Relaxed point defects in Ti4GaN2 (Cmcm)

Each is one defect in a periodic cell, named by the atoms that it adds and removes. Nearby atoms may have rearranged, and its site needn't be the most stable one. Unless it was free, the lattice is the bulk crystal's, which may come from another functional.

Rh in place of one Ga atom (Ga9N20RhTi40), relaxed in r2SCAN:
70
Lattice="-7.7852 -5.168 0 7.7852 -5.168 0 0 0 10.7417" pbc="T T T"
N 0 -6.542 0.643
N -1.553 -1.385 0.646
N 1.553 -1.385 0.646
N -3.116 -6.556 0.654
N 3.116 -6.556 0.654
Ti -1.521 -7.857 1.116
Ti 1.521 -7.857 1.116
Ti -3.113 -2.668 1.113
Ti 0 -2.687 1.094
Ti 3.113 -2.668 1.113
Rh 0 -9.195 2.685
Ti -3.112 -6.071 2.685
Ti 3.112 -6.071 2.685
Ti -6.3 -6.041 2.685
Ti 0 -6.04 2.685
Ti 6.3 -6.041 2.685
Ga -4.702 -4.046 2.685
Ga -1.568 -4.036 2.685
Ga 1.568 -4.036 2.685
Ga 4.702 -4.046 2.685
Ti -1.521 -7.857 4.255
Ti 1.521 -7.857 4.255
Ti -3.113 -2.668 4.258
Ti 0 -2.687 4.277
Ti 3.113 -2.668 4.258
N -3.116 -6.556 4.717
N 3.116 -6.556 4.717
N 0 -6.542 4.728
N -1.553 -1.385 4.724
N 1.553 -1.385 4.724
Ti -4.682 -5.167 5.377
Ti -1.561 -5.167 5.374
Ti 1.561 -5.167 5.374
Ti 4.682 -5.167 5.377
Ti 0 -0.009 5.415
N -1.555 -8.942 6.018
N 1.555 -8.942 6.018
N -3.116 -3.783 6.015
N 0 -3.797 6.028
N 3.116 -3.783 6.015
Ti -3.117 -7.66 6.473
Ti 0 -7.654 6.49
Ti 3.117 -7.66 6.473
Ti -1.554 -2.509 6.484
Ti 1.554 -2.509 6.484
Ga -4.68 -6.293 8.056
Ga -1.573 -6.295 8.056
Ga 1.573 -6.295 8.056
Ga 4.68 -6.293 8.056
Ti -6.23 -4.26 8.056
Ti -3.126 -4.27 8.056
Ti 0 -4.29 8.056
Ti 3.126 -4.27 8.056
Ti 6.23 -4.26 8.056
Ga 0 -1.121 8.056
Ti -3.117 -7.66 9.639
Ti 0 -7.654 9.622
Ti 3.117 -7.66 9.639
Ti -1.554 -2.509 9.629
Ti 1.554 -2.509 9.629
N -1.555 -8.942 10.094
N 1.555 -8.942 10.094
N -3.116 -3.783 10.097
N 0 -3.797 10.085
N 3.116 -3.783 10.097
Ti -4.682 -5.167 10.735
Ti -1.561 -5.167 10.739
Ti 1.561 -5.167 10.739
Ti 4.682 -5.167 10.735
Ti 0 -0.009 10.698
